Relaxed surfaces of NaAlSiSe4 (I-4)

Miller indices refer to the conventional cell with roughly a = 6.4 Å, c = 9.5 Å. A slab's termination, or an adsorbate's site, needn't be the most stable one. Unless it was free, the lattice is the bulk crystal's, which may come from another functional.

A (112) slab (4 Al, 4 Na, 16 Se and 4 Si atoms), relaxed in r2SCAN with the first 10 atoms held:
28
Lattice="6.3776 0 0 0 9.0523 0 0 0 27.5861" pbc="T T F"
Al 3.165 0 11.566
Si 6.354 2.263 11.566
Na 6.354 6.789 11.566
Se 5.897 2.364 13.799
Se 2.324 8.687 13.787
Se 2.181 4.892 13.929
Se 5.378 6.689 14.314
Na 3.142 2.263 14.755
Al 6.331 4.526 14.755
Si 3.142 6.789 14.755
Se 2.442 8.597 7.283
Se 2.458 4.764 7.762
Se 5.532 6.891 7.882
Si 3.269 6.918 8.362
Na 3.569 1.895 8.482
Al 0.376 5.115 8.71
Se 5.485 4.072 10.413
Se 5.396 0.377 10.722
Se 2.804 6.869 10.652
Se 2.219 2.171 11.139
Se 5.45 0.33 16.074
Se 5.569 3.989 17.002
Se 2.795 7.023 17.075
Na 6.179 6.901 17.496
Al 3.656 0.22 17.643
Si 6.253 1.817 17.574
Se 2.134 2.087 17.631
Se 5.185 0.967 19.418

A (001) slab (6 Al, 6 Na, 24 Se and 6 Si atoms), relaxed in r2SCAN with the first 16 atoms held:
42
Lattice="9.0523 0 0 0 9.0523 0 0 0 28.2992" pbc="T T F"
Al 4.526 0 11.903
Al 0 4.526 11.903
Se 6.689 0.366 12.887
Se 6.89 4.16 12.887
Se 2.162 4.892 12.887
Se 2.364 8.687 12.887
Na 2.263 2.263 14.15
Si 6.789 2.263 14.15
Si 2.263 6.789 14.15
Na 6.789 6.789 14.15
Se 8.687 2.162 15.412
Se 4.892 2.364 15.412
Se 4.16 6.689 15.412
Se 0.366 6.89 15.412
Al 0 0 16.396
Al 4.526 4.526 16.396
Se 2.796 3.439 7.816
Se 6.256 5.614 7.816
Na 5.64 2.926 8.591
Na 3.413 6.126 8.591
Se 7.036 0.062 8.835
Se 2.016 8.99 8.835
Si 2.442 2.104 9.485
Si 6.61 6.948 9.485
Al 0 0 10.001
Se 0.401 2.42 10.657
Se 8.652 6.632 10.657
Se 4.154 2.178 11.004
Se 4.898 6.875 11.004
Se 2.181 0.371 17.291
Se 6.872 8.682 17.291
Se 2.421 4.127 17.64
Se 6.631 4.926 17.64
Al 0 4.526 18.292
Si 2.104 2.083 18.81
Si 6.948 6.969 18.81
Se 8.991 2.51 19.46
Se 0.061 6.542 19.46
Na 6.128 1.11 19.712
Na 2.924 7.942 19.712
Se 3.44 1.733 20.478
Se 5.612 7.32 20.478
